Relaxed surfaces of Cu6InO8 (Fm-3m)

Miller indices refer to the conventional cell with roughly a = 9.2 Å. A slab's termination, or an adsorbate's site, needn't be the most stable one. Unless it was free, the lattice is the bulk crystal's, which may come from another functional.

A (111) slab (12 Cu, 2 In and 16 O atoms, net moment 2 μB), relaxed in r2SCAN with the first 15 atoms held:
30
Lattice="6.4576 0 0 -3.2288 5.5924 0 0 0 23.4279" pbc="T T F"
O 0 3.728 5.789
Cu -1.56 2.827 6.316
Cu 1.56 2.827 6.316
Cu 0 5.53 6.316
O 3.229 1.864 6.424
O -1.376 2.934 8.237
O 1.376 2.934 8.237
O 0 5.317 8.237
Cu 0 1.864 8.977
In 3.229 1.864 8.977
Cu -1.614 4.66 8.977
Cu 1.614 4.66 8.977
O 1.376 0.794 9.718
O 5.082 0.794 9.718
O 3.229 4.004 9.718
O 3.229 1.864 11.202
Cu 1.618 0.934 11.626
Cu 4.839 0.934 11.626
Cu 3.229 3.724 11.626
O 0 0 12.044
O 1.884 1.088 13.529
O 4.573 1.088 13.529
O 3.229 3.416 13.529
Cu -1.597 2.806 14.226
Cu 1.597 2.806 14.226
Cu 0 5.572 14.226
In 0 0 14.258
O 0 2.121 14.863
O -1.392 4.532 14.863
O 1.392 4.532 14.863

A (111) slab (12 Cu, 2 In and 16 O atoms, net moment 2 μB), relaxed in r2SCAN with the first 15 atoms held:
30
Lattice="6.4576 0 0 -3.2288 5.5924 0 0 0 23.4279" pbc="T T F"
O 0 2.122 6.068
O -1.391 4.532 6.068
O 1.391 4.532 6.068
In 0 0 6.672
Cu -1.597 2.807 6.706
Cu 1.597 2.807 6.706
Cu 0 5.572 6.706
O 1.883 1.087 7.402
O 4.574 1.087 7.402
O 3.229 3.418 7.402
O 0 0 8.893
Cu 1.614 0.932 9.306
Cu 4.843 0.932 9.306
Cu 3.229 3.728 9.306
O 3.229 1.864 9.718
O 1.379 0.796 11.212
O 5.079 0.796 11.212
O 3.229 4 11.212
In 3.229 1.864 11.933
Cu 0 1.858 11.985
Cu -1.619 4.663 11.985
Cu 1.619 4.663 11.985
O -1.43 2.903 12.755
O 1.43 2.903 12.755
O 0 5.379 12.755
Cu -1.575 2.819 14.669
Cu 1.575 2.819 14.669
Cu 0 5.547 14.669
O 3.229 1.864 14.766
O 0 3.728 15.149

A (111) slab with F added as an adsorbate (12 Cu, 1 F, 2 In and 16 O atoms, net moment 3 μB), relaxed in r2SCAN with the first 15 atoms held:
31
Lattice="6.4576 0 0 -3.2288 5.5924 0 0 0 23.4279" pbc="T T F"
O 0 2.122 6.068
O -1.391 4.532 6.068
O 1.391 4.532 6.068
In 0 0 6.672
Cu -1.597 2.807 6.706
Cu 1.597 2.807 6.706
Cu 0 5.572 6.706
O 1.883 1.087 7.402
O 4.574 1.087 7.402
O 3.229 3.418 7.402
O 0 0 8.893
Cu 1.614 0.932 9.306
Cu 4.843 0.932 9.306
Cu 3.229 3.728 9.306
O 3.229 1.864 9.718
O 1.362 0.813 11.202
O 5.087 0.791 11.192
O 3.206 4.007 11.202
Cu -0.018 1.849 11.952
In 3.207 1.877 11.962
Cu -1.662 4.688 12.017
Cu 1.618 4.684 11.952
O -1.414 2.884 12.677
O 1.353 2.947 12.663
O 0.024 5.375 12.677
F -2.43 5.131 14.145
Cu 2.964 0.022 14.57
O 3.067 1.957 14.56
Cu 1.427 2.904 14.569
Cu 4.692 3.014 14.57
O -0.121 3.798 15.06

A (111) slab with F added as an adsorbate (12 Cu, 1 F, 2 In and 16 O atoms, net moment 3 μB), relaxed in r2SCAN with the first 15 atoms held:
31
Lattice="6.4576 0 0 -3.2288 5.5924 0 0 0 23.4279" pbc="T T F"
O 0 2.122 6.068
O -1.391 4.532 6.068
O 1.391 4.532 6.068
In 0 0 6.672
Cu -1.597 2.807 6.706
Cu 1.597 2.807 6.706
Cu 0 5.572 6.706
O 1.883 1.087 7.402
O 4.574 1.087 7.402
O 3.229 3.418 7.402
O 0 0 8.893
Cu 1.614 0.932 9.306
Cu 4.843 0.932 9.306
Cu 3.229 3.728 9.306
O 3.229 1.864 9.718
O 1.383 0.774 11.2
O 5.077 0.797 11.204
O 3.25 4.008 11.2
Cu 0.01 1.854 11.932
Cu -1.617 4.662 11.931
Cu 1.628 4.657 11.932
In 3.247 1.853 11.989
O -1.372 2.959 12.645
O -0.02 5.301 12.645
O 1.413 2.913 12.658
O 3.28 1.834 14.377
Cu -1.373 2.6 14.542
Cu 0.29 5.481 14.542
Cu 1.663 2.768 14.553
F 5.484 0.562 14.845
O 0.134 3.651 15.039

A (111) slab with F added as an adsorbate (12 Cu, 1 F, 2 In and 16 O atoms, net moment 3 μB), relaxed in r2SCAN with the first 15 atoms held:
31
Lattice="6.4576 0 0 -3.2288 5.5924 0 0 0 23.4279" pbc="T T F"
O 0 2.122 6.068
O -1.391 4.532 6.068
O 1.391 4.532 6.068
In 0 0 6.672
Cu -1.597 2.807 6.706
Cu 1.597 2.807 6.706
Cu 0 5.572 6.706
O 1.883 1.087 7.402
O 4.574 1.087 7.402
O 3.229 3.418 7.402
O 0 0 8.893
Cu 1.614 0.932 9.306
Cu 4.843 0.932 9.306
Cu 3.229 3.728 9.306
O 3.229 1.864 9.718
O 1.383 0.798 11.192
O 5.075 0.798 11.192
O 3.229 3.996 11.192
In 3.229 1.864 11.939
Cu 0 1.796 12.048
Cu -1.673 4.694 12.048
Cu 1.673 4.694 12.048
O -1.424 2.906 12.74
O 1.424 2.906 12.74
O 0 5.373 12.74
F 0 0 13.551
Cu -1.578 2.817 14.632
Cu 1.578 2.817 14.632
Cu 0 5.55 14.632
O 3.229 1.864 14.735
O 0 3.728 15.1
